Relaxed structures from a DFT study of these cases:
- Al on Si's site with added H near the interface of nitrided SiO2 on the polar faces of 4H-SiC
- Al on Si's site near the interface of nitrided SiO2 on the polar faces of 4H-SiC

They can include metastable forms and reference structures, such as a clean host or a free molecule. Learned potentials proposed many of the starting structures, and made any amorphous part.

A periodic cell (C83H4N13O62Si122, net moment 1 μB), relaxed in HSE06:
284
Lattice="11.0972 0 0 -0.4268 11.089 0 -0.4669 -0.38 26.8402" pbc="T T T"
C 7.99 0.7 0.559
C 2.032 2.061 0.728
C 3.289 7.291 0.702
C 0.205 7.944 0.691
C 10.132 2.938 0.818
C 6.338 6.516 0.761
N 5.008 1.377 0.945
C 1.216 5.058 0.883
N 8.373 8.785 0.906
N 5.407 9.565 0.887
N 10.545 10.969 0.916
N 7.097 3.607 0.992
N 4.196 4.285 0.992
N 9.249 5.822 1.029
N 2.451 10.249 0.96
Si 9.731 1.132 1.326
Si 5.028 7.853 1.299
Si 1.992 8.549 1.344
Si 10.045 9.286 1.309
Si 7.104 10.006 1.272
Si 1.578 0.324 1.374
Si 6.684 1.901 1.368
Si 3.762 2.59 1.379
Si 0.767 3.331 1.442
Si 2.947 5.517 1.442
Si 8.047 7.075 1.419
Si 4.141 10.758 1.38
Si 8.777 4.135 1.451
Si 5.844 4.777 1.453
Si -0.16 6.248 1.483
C 9.684 1.132 3.227
C 4.996 7.771 3.208
C 1.992 8.496 3.238
C 10.124 9.236 3.217
C 7.129 10.028 3.198
C 1.578 0.379 3.26
C 6.712 1.855 3.256
C 3.715 2.593 3.269
C 0.748 3.333 3.306
C 8.832 4.087 3.315
C 5.858 4.828 3.316
C 2.884 5.565 3.307
C -0.119 6.287 3.332
C 7.979 7.056 3.291
C 4.143 10.733 3.263
Si 6.277 0.139 3.89
Si 3.288 0.871 3.895
Si 0.3 1.604 3.895
Si 8.408 2.351 3.901
Si 5.428 3.089 3.908
Si 2.455 3.83 3.923
Si 10.549 4.56 3.934
Si 7.558 5.328 3.933
Si 4.585 6.062 3.916
Si 1.592 6.787 3.919
Si 9.689 7.537 3.915
Si 6.699 8.297 3.87
Si 3.712 9.002 3.866
Si 0.719 9.737 3.875
Si 8.838 10.485 3.855
C 6.279 0.138 5.788
C 3.294 0.89 5.781
C 0.297 1.61 5.784
C 8.412 2.35 5.791
C 5.435 3.094 5.795
C 2.448 3.836 5.804
C 10.549 4.569 5.81
C 7.558 5.324 5.811
C 4.582 6.06 5.801
C 1.588 6.789 5.805
C 9.687 7.535 5.799
C 6.697 8.281 5.777
C 3.725 8.989 5.764
C 0.71 9.731 5.765
C 8.834 10.479 5.76
Si 1.58 0.37 6.4
Si 9.689 1.109 6.397
Si 6.707 1.859 6.42
Si 3.73 2.606 6.415
Si 0.736 3.335 6.412
Si 8.834 4.083 6.41
Si 5.854 4.822 6.426
Si 2.877 5.564 6.419
Si -0.128 6.304 6.414
Si 7.979 7.048 6.423
Si 5 7.779 6.421
Si 2.009 8.516 6.426
Si 10.112 9.256 6.414
Si 7.128 9.998 6.41
Si 4.141 10.727 6.415
H 2.44 10.232 7.075
C 1.571 0.377 8.295
C 9.687 1.104 8.275
C 6.707 1.864 8.309
C 3.734 2.604 8.293
C 0.736 3.339 8.293
C 8.827 4.089 8.281
C 5.849 4.821 8.313
C 2.88 5.56 8.297
C -0.135 6.308 8.289
C 7.981 7.045 8.314
C 4.993 7.777 8.313
C 2.001 8.493 8.34
C 10.119 9.26 8.308
C 7.129 9.993 8.303
C 4.157 10.731 8.328
Si -0.124 -0.105 8.939
Si 7.985 0.629 8.934
Si 5.001 1.371 8.944
Si 2.035 2.085 8.89
Si 10.092 2.838 8.865
Si 7.132 3.594 8.936
Si 4.145 4.327 8.95
Si 1.164 5.098 8.89
Si 9.267 5.804 8.933
Si 6.273 6.546 8.945
Si 8.413 8.772 8.94
Si 3.291 7.273 8.962
Si 0.287 8.018 8.957
Si 5.426 9.492 8.951
Si 2.429 10.235 8.963
C 2.046 2.069 10.749
C 10.085 2.836 10.713
C 1.165 5.11 10.75
C -0.111 -0.097 10.842
C 7.987 0.634 10.83
C 4.992 1.368 10.836
C 7.138 3.598 10.829
C 9.272 5.801 10.833
C 6.275 6.545 10.84
C 8.414 8.78 10.832
C 5.414 9.483 10.849
C 4.147 4.329 10.857
C 3.281 7.269 10.866
C 0.276 8.018 10.863
C 2.422 10.23 10.873
Si 0.732 3.336 11.141
Si 9.708 1.145 11.435
Si 6.7 1.875 11.44
Si 8.866 4.064 11.436
Si 7.99 7.049 11.434
Si 1.589 0.396 11.504
Si 3.704 2.602 11.463
Si 5.866 4.822 11.478
Si 2.844 5.54 11.491
Si -0.122 6.276 11.489
Si 4.987 7.75 11.495
Si 1.983 8.494 11.487
Si 10.116 9.282 11.477
Si 7.119 10.001 11.454
Si 4.14 10.727 11.462
C 0.733 3.33 12.864
C 9.726 1.173 13.332
C 6.683 1.887 13.307
C 7.999 7.061 13.297
C 7.109 10.011 13.338
C 3.687 2.615 13.37
C 8.903 4.051 13.352
C 5.906 4.833 13.391
C 2.823 5.502 13.427
C -0.13 6.252 13.44
C 4.968 7.721 13.415
C 1.966 8.484 13.37
C 10.111 9.315 13.384
C 4.136 10.713 13.351
C 1.59 0.419 13.49
Si 6.254 0.164 13.942
Si 0.357 1.842 13.888
Si 8.406 2.359 13.921
Si 2.209 3.736 13.881
Si -0.374 4.383 13.893
Si 7.666 5.334 13.919
Si 3.682 8.983 13.926
Si 8.801 10.557 13.942
Si 3.334 0.891 14.002
Si 5.421 3.13 13.987
Si 9.677 7.585 13.953
Si 6.7 8.265 13.966
Si 4.551 5.961 14.053
Si 1.565 6.733 14.081
Si 0.717 9.744 14.065
C 0.733 3.301 15.178
H 6.715 8.261 15.446
O 7.962 5.458 15.53
O 3.483 8.941 15.548
O 3.641 0.974 15.624
O 8.389 2.194 15.559
O 8.548 10.744 15.575
N 6.3 0.417 15.683
N 5.374 3.107 15.748
O 4.548 5.673 15.692
N 9.507 7.781 15.665
N 0.736 9.428 15.808
N 1.63 6.797 15.859
Si 7.92 0.76 16.185
Si 5.056 1.47 16.286
H 0.716 3.271 16.265
Si 2.128 8.439 16.282
Si 8.992 6.325 16.426
Si 5.015 4.497 16.731
O 10.362 5.449 16.693
Si -0.616 8.779 16.692
Si 0.61 6.262 17.175
O 6.127 5.18 17.704
O 8.225 6.773 17.745
O 0.029 7.687 17.717
O 7.912 0.872 17.764
O 3.929 3.932 17.839
O 2.58 8.436 17.81
O 9.787 9.702 17.823
O 4.904 1.52 17.901
Si 6.882 6.348 18.52
O 1.154 5.661 18.604
O 5.966 7.672 18.698
O 0.277 0.666 18.832
Si 3.998 2.586 18.751
O 2.515 1.988 18.953
Si 10.016 10.479 19.216
Si 7.621 0.378 19.262
Si 2.462 8.859 19.347
O 6.027 10.337 19.306
O 2.064 10.424 19.372
Si 1.72 0.746 19.566
Si 5.533 8.839 19.735
O 8.997 -0.26 19.769
O 7.446 5.805 19.925
Si 0.682 6.379 20.023
O 3.943 8.778 19.973
O 7.414 1.718 20.134
O 10.144 6.205 20.121
O 1.427 7.84 20.079
O 4.615 2.782 20.222
O -0.377 9.832 20.564
Si 8.807 5.506 20.747
O 8.924 3.878 20.85
O 6.209 8.467 21.145
O 1.422 0.879 21.166
Si 7.914 2.699 21.331
O 1.191 5.671 21.394
Si 5.126 2.607 21.741
Si 0.211 10.696 21.83
O 6.544 3.379 21.884
O 5.441 1.073 22.174
O 8.568 6.106 22.219
O 7.621 10.411 22.162
O 8.636 1.833 22.497
Si 6.616 9.206 22.503
O 10.53 0.072 22.774
O 3.993 3.119 22.756
O 1.262 9.934 22.8
Si 8.972 0.332 23.004
Si 1.293 5.779 22.998
O 5.34 9.818 23.271
O 7.346 8.146 23.431
O 1.841 4.368 23.526
Si 7.734 6.595 23.49
O 2.338 6.918 23.459
Si 5.293 0.238 23.552
O 6.401 5.7 23.685
O -0.091 6.109 23.752
O 3.734 0.213 23.888
Si 3.188 3.663 24.034
Si 2.037 10.365 24.163
O 8.621 0.016 24.57
O 4.583 7.317 24.684
O 6.146 0.87 24.795
O 4.196 4.685 24.778
Si 5.292 5.866 24.835
O 8.644 6.532 24.803
Si 2.988 7.525 24.796
O 2.554 9.055 24.928
O 1.516 0.143 25.133
O 2.647 2.545 25.07
Si 10.127 6.047 25.108
O -0.046 2.17 25.23
O 8.28 2.362 25.368
Si 7.608 0.865 25.524
O 9.978 4.471 25.489
Si 1.431 1.661 25.691
Si 9.739 2.912 25.843
O 2.545 6.717 26.139
O -0.297 7.138 26.14
O 6.105 5.874 26.223
H 0.788 4.684 26.634
